Relaxed structures: amorphous Ni54Al30B16

A learned potential made each cell by melting and quenching, and DFT then relaxed it at 0 K.

A cell of the glass, with its volume free (30 Al, 16 B and 54 Ni atoms), relaxed in r2SCAN:
100
Lattice="10.2655 0 0 0 10.2655 0 0 0 10.2655" pbc="T T T"
B 5.644 3.678 0.134
B 5.263 8.42 0.077
B 10.008 0.906 0.303
Al 9.121 8.903 0.471
Ni 6.677 9.77 0.634
Ni 1.669 1.38 0.674
Ni 0.124 4.767 0.687
Ni 7.188 7.411 0.661
Ni 3.334 7.47 0.658
Al 1.039 7 0.968
Al 7.999 1.384 1.138
Ni 3.959 4.115 1.065
B 5.276 6.947 1.102
Ni 6.198 5.228 1.286
Ni 8.149 3.853 1.489
Al 3.924 1.452 1.578
B 2.75 5.699 1.614
Ni 6.025 2.551 1.731
Ni 10.021 2.396 1.837
Al 1.813 3.54 1.862
Al 8.925 6.3 1.906
Ni 2.433 9.655 1.958
Ni 4.872 8.754 2.067
Al 0.165 0.226 2.443
B 9.84 4.239 2.551
Ni 8.238 8.936 2.603
Ni 4.442 6.293 2.799
Ni 0.426 8.241 2.789
Al 6.322 0.158 2.863
B 3.059 4.866 3.087
Ni 0.98 5.622 3.124
Al 6.72 7.176 3.084
Ni 2.026 1.619 3.228
Al 2.714 7.81 3.322
Ni 4.083 3.047 3.389
Al 6.314 4.194 3.48
Al 8.248 2.35 3.693
Al 3.832 0.012 3.764
B 9.535 9.207 4.149
Ni 0.2 3.291 4.211
Ni 9.132 7.177 4.189
B 4.349 4.839 4.251
Ni 5.895 1.853 4.435
Ni 5.122 8.361 4.494
Ni 1.336 9.946 4.511
Ni 7.824 10.255 4.625
Ni 2.937 6.004 4.92
Al 2.468 3.577 4.979
Ni 5.768 6.062 4.993
B 1.288 1.67 5.067
Ni 1.036 7.639 5.133
Al 8.142 5.488 5.278
Ni 9.698 1.243 5.531
Ni 3.223 1.324 5.534
Ni 7.192 3.498 5.74
Al 0.559 5.32 5.692
Al 7.4 8.015 5.711
B 7.302 1.467 5.845
B 9.221 3.289 5.796
Al 5.474 0.017 5.904
Ni 4.747 3.825 5.868
Al 3.246 8.643 5.938
Ni 9.631 9.132 6.065
Ni 0.747 2.941 6.725
Al 1.457 0.215 6.87
Al 4.494 6.053 7.047
Ni 2.215 6.827 7.035
Ni 9.339 6.867 7.014
B 0.707 8.029 7.106
Ni 5.514 8.243 7.121
Ni 7.592 10.089 7.103
Ni 2.6 4.589 7.178
Ni 5.871 2.04 7.251
Ni 6.835 5.861 7.313
B 9.497 0.452 7.432
Ni 8.45 2.156 7.436
Ni 8.884 4.478 7.414
Al 3.447 2.541 7.575
B 6.959 3.788 7.733
Ni 3.779 0.177 7.762
Ni 9.942 9.064 8.443
Ni 5.186 4.203 8.527
Al 0.613 5.135 8.486
Al 7.526 8.022 8.565
Al 3.616 8.165 8.605
Al 5.952 0.192 8.814
Ni 0.564 1.233 8.763
Ni 1.363 7.418 9.021
B 2.662 1.196 9.204
Ni 8.468 0.523 9.298
Ni 1.974 3.269 9.421
Ni 5.418 6.662 9.354
Ni 7.027 2.686 9.466
Al 3.096 5.509 9.462
Ni 4.521 2.084 9.646
Al 9.492 3.03 9.607
Al 7.533 5.207 9.578
Ni 9.361 6.754 9.636
Al 1.558 9.508 9.963
Ni 3.924 9.967 10.216

A cell of the glass, with its volume free (30 Al, 16 B and 54 Ni atoms), relaxed in r2SCAN:
100
Lattice="10.2894 0 0 0 10.2894 0 0 0 10.2894" pbc="T T T"
Ni 3.911 0.878 0.14
Ni 2.635 6.95 0.288
Ni 9.447 7.314 0.285
Ni 4.216 5.117 0.365
Al 1.585 1.677 0.549
Al 6.171 0.02 0.628
B 5.57 3.544 0.713
Al 1.833 4.409 0.72
Al 9.406 4.955 0.681
B 0.875 6.447 1.046
Ni 3.711 3.051 1.338
Ni 10.284 9.42 1.329
Al 5.251 7.166 1.408
B 3.278 8.433 1.359
Ni 7.59 3.532 1.536
Ni 10.182 3.099 1.769
Ni 7.619 6.282 1.907
Al 7.823 8.662 1.905
Ni 2.298 10.068 1.934
Ni 8.041 0.991 2.046
Ni 5.664 1.909 2.065
B 3.696 1.215 2.261
Ni 4.643 9.514 2.257
Ni 5.578 4.734 2.397
Ni 0.974 5.204 2.74
Al 9.958 7.324 2.661
Ni 2.034 7.566 2.663
Al 0.117 0.969 2.778
Al 3.356 5.342 2.828
B 6.394 0.213 2.875
Ni 1.955 2.407 2.879
B 0.944 9.183 3.299
Al 8.857 4.942 3.454
Ni 9.106 9.526 3.668
Ni 8.907 2.558 3.776
Al 4.069 2.865 3.782
B 0.438 3.486 3.765
Al 6.679 3.302 3.997
Ni 6.388 8.882 3.975
Al 6.128 6.417 4.096
Al 2.556 0.357 4.222
Ni 4.867 0.662 4.193
Ni 8.248 7.308 4.185
Ni 7.252 0.911 4.537
B 0.499 10.074 4.743
Ni 2.071 4.044 4.809
Ni 0.368 6.234 4.771
Ni 4.714 4.763 4.851
Al 4.288 8.39 5.039
Ni 0.779 1.85 5.078
Ni 1.824 8.465 5.189
B 7.864 9.314 5.213
Al 2.708 6.225 5.544
B 8.399 2.298 5.643
Ni 9.822 3.932 5.598
Ni 9.239 0.428 5.83
Al 9.752 8.246 5.819
Ni 5.448 2.529 5.885
Al 8.546 5.96 6.044
Al 2.918 2.167 6.232
Ni 6.941 7.875 6.243
Al 5.901 10.243 6.26
Ni 3.495 10.225 6.434
Ni 7.59 3.812 6.586
Ni 4.893 6.348 6.629
B 5.721 4.499 6.67
Ni 3.677 4.213 6.922
Al 1.069 10.183 6.893
Ni 0.776 6.705 7.117
Al 1.3 4.305 7.228
Ni 7.409 1.5 7.251
Al 9.828 2.188 7.406
Ni 4.834 8.502 7.52
B 6.223 2.929 7.775
Al 8.411 9.696 7.809
Ni 6.959 5.855 7.868
Ni 2.467 8.442 7.91
Ni 4.675 1.619 8.026
Al 9.135 4.794 8.249
Ni 8.85 7.431 8.173
B 6.637 7.879 8.186
Al 3.022 6.052 8.367
Ni 2.341 1.034 8.485
B 3.928 10.056 8.482
Ni 5.274 4.281 8.7
Ni 6.211 9.986 8.68
B 0.625 7.645 8.877
Ni 0.065 0.608 9.174
Al 3.205 3.17 9.157
Ni 5.105 6.753 9.15
Ni 0.753 5.74 9.35
Ni 0.438 3.199 9.357
B 9.945 8.951 9.418
Ni 6.357 2.228 9.762
Ni 4.341 8.799 10.012
Al 1.862 9.365 9.952
Ni 7.025 7.875 10.089
Al 8.767 2.069 10.238
Al 6.787 5.323 10.243
Ni 8.377 9.925 10.168

A cell of the glass, with its volume free (30 Al, 16 B and 54 Ni atoms), relaxed in r2SCAN:
100
Lattice="10.273 0 0 0 10.273 0 0 0 10.273" pbc="T T T"
Ni 2.029 7.727 0.148
Ni 8.119 2.754 0.238
Al 8.822 5.084 0.301
Ni 4.145 0.74 0.51
B 2.174 4.033 0.62
B 5.1 5.016 0.586
Ni 6.828 0.685 0.676
Ni 3.199 5.686 0.711
Ni 4.34 8.291 0.717
Ni 6.726 8.62 0.708
Ni 0.319 3.43 0.833
Al 1.951 1.663 1.1
Ni 6.7 6.228 1.111
Ni 9.619 0.979 1.154
Ni 3.936 3.47 1.441
B 8.279 9.764 1.546
B 5.349 9.776 1.552
Ni 8.671 7.742 1.669
Al 0.626 6.046 1.814
Ni 2.511 9.739 1.832
Al 6.594 4.02 1.932
Al 0.296 9.044 1.956
Al 5.354 1.659 2.288
Al 2.905 7.445 2.404
B 0.059 2.297 2.45
Ni 8.837 3.666 2.596
Ni 4.72 5.769 2.594
Al 6.07 7.733 2.836
Al 1.835 3.777 2.906
Ni 6.755 10.027 3.016
Al 8.495 1.311 3.173
Al 8.242 5.997 3.165
Ni 0.917 0.678 3.336
Ni 3.183 1.744 3.342
Ni 4.311 9.523 3.332
Ni 0.038 7.427 3.687
Al 4.435 3.854 3.901
Ni 6.7 2.687 4.003
Ni 0.093 5.046 3.996
Ni 2.41 5.87 4.092
Al 8.299 8.6 4.224
Ni 2.169 8.576 4.324
B 2.732 0.156 4.439
Ni 0.099 2.685 4.417
Al 4.286 7.313 4.689
Al 5.262 0.937 4.76
B 1.736 1.613 4.994
Ni 6.565 6.351 5.03
Al 8.121 4.183 5.08
Ni 6.022 8.936 5.122
Ni 7.62 0.618 5.321
Ni 2.433 3.565 5.312
B 0.932 6.415 5.255
Al 9.884 0.748 5.528
Ni 9.047 6.451 5.627
Ni 4.077 5.363 5.921
Al 0.17 8.414 5.884
B 6.899 2.308 6.029
Ni 5.09 3.16 6.046
Ni 3.4 1.464 6.102
Al 0.24 4.259 6.21
Ni 1.656 10.144 6.203
Al 3.91 9.369 6.408
Ni 2.428 7.233 6.453
B 7.424 6.982 6.745
Ni 8.783 2.533 6.88
Ni 1.141 2.187 6.998
Ni 5.679 0.772 7.105
Ni 5.416 7.512 7.065
Al 7.385 9.267 7.075
B 3.019 3.022 7.35
Al 6.014 5.238 7.256
Ni 2.286 4.888 7.579
Ni 8.37 5.272 7.646
B 3.88 6.24 7.703
Al 0.429 6.304 7.685
Ni 9.743 10.223 7.677
Ni 9.021 7.83 7.782
B 4.477 2.199 7.859
Ni 6.571 2.961 7.899
Al 1.391 8.848 8.167
Ni 3.231 0.542 8.437
Ni 10.212 3.928 8.525
Ni 3.58 8.195 8.534
Ni 4.358 4.105 8.558
Al 7.692 1.077 8.684
B 8.295 3.551 8.72
B 2.746 6.352 9.068
Al 0.038 1.696 9.19
Al 7.234 7.137 9.159
Al 5.444 9.648 9.17
Ni 2.198 2.903 9.264
Ni 4.951 6.436 9.428
Ni 6.706 4.663 9.55
Ni 1.075 5.465 9.848
Ni 8.652 9.48 9.801
Al 5.532 2.54 10.01
Al 10.014 7.58 9.958
B 2.954 9.51 10.033
Ni 0.994 9.991 10.111

A cell of the glass, with its volume free (30 Al, 16 B and 54 Ni atoms), relaxed in r2SCAN:
100
Lattice="10.257 0 0 0 10.257 0 0 0 10.257" pbc="T T T"
Ni 8.904 5.464 0.031
Ni 2.085 1.14 0.172
Ni 0.054 7.631 0.261
Ni 5.689 8.121 0.44
Ni 6.473 0.008 0.564
B 3.798 7.704 0.637
Ni 4.693 5.749 0.716
Al 3.23 3.692 0.791
Al 8.142 8.347 0.93
Al 6.803 4.751 0.988
Ni 2.254 6.382 1.006
Al 4.522 1.379 1.18
Ni 2.224 8.9 1.154
Ni 9.961 2.011 1.264
Ni 1.006 4.193 1.295
B 0.254 6.043 1.406
Al 0.261 10.007 1.403
Al 7.175 2.121 1.514
B 2.75 0.344 2.005
Ni 4.395 9.368 2.007
Al 9.097 4.017 2.099
Ni 8.748 6.404 2.226
B 6.486 9.067 2.239
Ni 6.476 6.904 2.286
Ni 2.084 2.213 2.41
Ni 8.442 0.168 2.471
Ni 4.141 7.01 2.642
Ni 5.222 3.226 2.699
Ni 3.039 4.797 2.856
B 5.235 5.295 2.871
Ni 10.042 8.25 2.991
Ni 6.156 0.67 3.108
Al 2.032 7.725 3.143
Ni 0.656 5.742 3.308
B 1.192 3.799 3.391
Ni 7.206 4.681 3.388
Ni 1.449 10.205 3.472
Al 10.203 1.776 3.671
Ni 3.855 0.769 3.773
Ni 7.692 8.449 3.768
Al 5.264 8.624 4.094
Al 7.67 2.473 4.218
B 9.468 9.71 4.158
Al 3.277 3.006 4.321
Ni 9.641 4.006 4.414
Al 8.554 6.346 4.581
B 5.506 1.627 4.695
Ni 6.076 6.408 4.65
Al 3.59 6.152 4.809
B 0.894 8.976 4.892
Ni 3.038 8.816 5.025
Ni 7.867 0.231 5.145
Al 5.645 3.957 5.073
Ni 1.733 4.502 5.263
Ni 1.249 7.097 5.313
Al 2.293 0.766 5.531
Ni 10.242 0.431 5.752
Ni 9.408 8.367 5.809
Ni 5.485 10.21 5.834
Ni 7.833 4.339 6.119
Al 6.999 8.269 6.213
Ni 4.256 2.002 6.294
Al 10.124 2.811 6.419
B 2.383 2.868 6.437
Al 10.215 5.517 6.393
Ni 4.65 7.743 6.391
Ni 6.722 2.068 6.48
Ni 3.799 4.346 6.574
Al 5.779 5.814 6.951
Ni 1.544 9.187 6.997
B 7.099 0.114 7.07
Al 2.535 6.445 7.197
Ni 8.181 6.515 7.328
B 9.856 9.582 7.408
Al 3.865 9.693 7.409
Ni 8.747 1.074 7.726
Ni 1.449 1.429 7.685
B 8.072 3.008 7.731
B 5.307 3.304 7.651
Ni 1.696 4.051 7.84
Ni 0.21 7.424 7.88
Ni 9.368 4.425 8.182
Ni 6.012 9.282 8.369
Ni 6.861 4.43 8.507
Ni 8.403 8.833 8.538
Al 3.479 2.206 8.665
B 2.325 0.015 8.827
Al 6.346 1.457 8.811
Ni 4.354 7.313 8.838
Al 4.02 4.949 8.857
B 9.004 7.014 9.094
Al 2.13 8.054 9.248
Ni 0.416 9.834 9.191
Al 6.757 6.753 9.268
Al 0.43 2.791 9.45
Al 0.943 5.564 9.44
Ni 3.997 9.773 9.786
Ni 8.239 2.994 9.856
Ni 5.33 3.238 10.028
Al 8.642 0.602 10.094

A cell of the glass, with its volume free (30 Al, 16 B and 54 Ni atoms), relaxed in r2SCAN:
100
Lattice="10.2686 0 0 0 10.2686 0 0 0 10.2686" pbc="T T T"
Al 8.274 6.006 0.043
Ni 3.642 1.888 0.155
Ni 5.845 5.347 0.273
Ni 5.044 8.33 0.257
B 1.502 7.128 0.513
Ni 7.606 3.747 0.624
Al 1.958 0.328 0.667
Al 1.542 3.799 0.775
B 0.807 8.681 0.844
Ni 0.013 2.05 1.078
Ni 0.203 5.764 1.125
Ni 8.313 0.707 1.216
B 9.452 3.908 1.268
Ni 2.809 8.339 1.38
Al 4.047 3.921 1.499
Ni 5.876 2.101 1.704
Al 6.501 7.123 1.895
Al 8.897 8.495 1.874
Al 4.223 0.224 1.979
Ni 6.563 9.578 1.959
Ni 4.35 6.234 2.178
Ni 0.332 10.055 2.228
Ni 2.332 2.046 2.346
Ni 8.32 5.47 2.317
Ni 0.801 7.669 2.665
B 7.195 1.225 2.829
Ni 8.408 2.807 2.763
Al 6.265 4.337 2.771
Al 2.116 5.627 2.797
Ni 0.285 4.049 2.878
B 10.055 6.036 3.1
Ni 4.68 8.402 3.074
Ni 8.478 0.028 3.608
Al 0.338 1.689 3.627
Al 2.353 9.351 3.627
Al 4.187 2.417 3.741
Ni 5.71 0.564 3.874
Ni 4.081 4.808 4.034
Ni 8.975 7.421 4.115
Ni 6.204 6.348 4.238
Al 6.834 8.699 4.217
Ni 2.945 7.186 4.521
Al 8.255 5.09 4.572
Ni 7.003 2.44 4.667
Ni 2.012 3.389 4.658
Ni 0.583 5.678 4.838
Ni 0.24 9.632 4.768
B 4.823 7.648 4.902
Ni 2.309 0.934 5.096
Ni 9.684 3.349 5.1
B 2.505 5.32 5.133
Ni 4.275 9.505 5.297
Al 8.812 1.207 5.624
Al 5.609 4.067 5.641
Ni 4.628 1.731 5.876
B 0.875 2.204 5.882
B 7.996 7.083 5.861
Ni 8.443 9.049 6.111
B 7.976 3.593 6.211
Al 0.054 7.598 6.213
Al 6.365 0.216 6.32
Ni 4.493 6.341 6.337
Ni 6.185 7.984 6.374
Ni 2.182 8.915 6.383
Ni 3.4 4.242 6.565
Ni 6.904 5.66 6.623
B 3.359 0.347 6.735
Ni 9.266 5.224 6.778
Ni 2.045 6.418 6.762
Al 0.476 0.117 7.117
Al 1.059 4.223 7.061
Ni 2.447 2.131 7.208
Ni 6.71 2.453 7.323
Ni 9.493 2.691 7.392
B 4.657 2.883 7.463
Al 4.29 8.825 7.834
Ni 8.447 0.487 7.853
B 3.391 5.793 8.008
Ni 8.367 7.166 7.961
Ni 5.145 4.726 8.143
Ni 4.712 1.059 8.227
Al 7.659 4.374 8.431
Ni 6.614 9.291 8.391
B 9.894 5.92 8.537
Ni 2.456 0.093 8.572
B 8.813 8.939 8.581
Al 5.985 6.898 8.656
Al 1.715 8.155 8.661
Al 3.122 3.745 8.959
Al 0.967 1.995 9.078
Ni 1.585 5.77 9.214
Al 8.523 2.056 9.548
Ni 9.889 4.13 9.519
Al 5.673 2.968 9.643
B 8.097 10.088 9.743
Ni 10.183 10.057 9.711
Ni 9.971 7.587 9.764
Al 5.886 0.354 10.167
Al 3.662 6.394 10.221
Ni 7.529 8.217 10.256

A cell of the glass, with its volume free (30 Al, 16 B and 54 Ni atoms), relaxed in r2SCAN:
100
Lattice="10.2463 0 0 0 10.2463 0 0 0 10.2463" pbc="T T T"
B 2.866 7.957 0.049
Ni 3.555 5.865 0.064
Al 4.818 10.003 0.076
Ni 2.164 3.532 0.195
Al 6.263 6.124 0.533
Ni 8.856 8.541 0.541
Ni 9.433 6.214 0.56
Ni 10.127 0.629 0.695
Ni 2.608 9.918 1.077
Al 3.863 2.007 1.175
Al 6.269 3.294 1.309
Al 0.06 3.768 1.308
Ni 6.407 8.601 1.317
Ni 8.442 2.326 1.413
B 1.622 1.621 1.496
Ni 6.335 0.958 1.595
Ni 1.535 7.513 1.678
Al 4.26 7.502 1.758
Al 2.263 5.333 2.001
B 9.824 7.561 2.013
Ni 4.572 4.675 2.075
Al 8.112 4.95 2.218
Al 8.388 10.08 2.315
Ni 8.001 7.341 2.587
Al 0.774 9.745 2.553
Al 4.613 10.061 2.633
Ni 2.277 3.191 2.794
Ni 0.184 1.785 2.89
Ni 0.017 5.736 2.906
B 7.347 1.968 3.031
Ni 2.624 0.917 3.207
Ni 4.872 2.187 3.37
Ni 2.787 8.684 3.422
Al 6.057 6.116 3.484
B 0.523 3.713 3.626
B 1.685 6.87 3.665
Ni 8.869 3.31 3.788
Ni 6.532 3.869 3.791
Ni 3.668 6.502 3.808
Ni 5.538 8.283 3.765
Ni 6.724 0.181 3.948
Ni 0.086 8.024 3.946
Al 3.996 4.294 4.465
B 6.651 2.066 4.588
Ni 1.656 5.074 4.576
B 3.378 1.936 4.709
Ni 8.25 5.609 4.726
Al 9.026 0.973 4.795
Al 7.948 8.308 4.761
Ni 4.345 0.184 4.991
Ni 1.451 2.425 5.048
B 4.013 8.352 5.032
Al 1.824 9.973 5.126
Ni 2.163 7.47 5.526
Ni 5.071 2.641 5.814
Al 10.016 4.054 5.883
Ni 7.754 2.965 6.021
Al 6.272 4.95 5.986
Ni 4.772 6.739 6.022
Ni 5.994 8.862 5.976
Ni 9.994 9.329 6.048
Al 9.859 6.814 6.077
B 2.148 4.045 6.163
Al 6.472 0.827 6.334
B 3.067 2.532 6.4
Ni 9.977 1.713 6.838
Ni 7.37 7.046 6.819
Ni 3.76 8.931 6.917
Ni 3.9 4.412 7.14
Ni 1.459 5.61 7.145
Ni 1.993 0.827 7.153
Ni 8.333 5.004 7.419
Al 8.107 9.206 7.449
Al 1.329 8.427 7.534
B 8.927 3.141 7.741
B 5.613 7.811 7.653
Al 4.194 1.231 7.85
Ni 1.729 3.186 7.941
Al 6.418 3.325 7.967
Al 3.457 6.737 7.968
Ni 7.937 1.379 8.083
Ni 5.844 9.778 8.234
Ni 5.86 5.735 8.36
Ni 9.504 7.335 8.483
Ni 10.009 10.167 8.489
Al 0.003 4.833 8.935
B 2.39 4.864 8.874
Ni 2.911 9.466 8.977
B 8.022 6.097 9.093
Ni 7.131 7.82 9.2
Ni 9.79 2.522 9.425
Ni 1.492 6.674 9.429
Al 1.716 1.249 9.493
Al 4.405 3.866 9.522
Ni 5.754 1.845 9.626
Ni 4.805 7.82 9.572
B 7.735 2.31 9.834
Al 7.591 0.039 9.974
Ni 7.98 4.311 9.974
Al 0.778 8.833 10.093
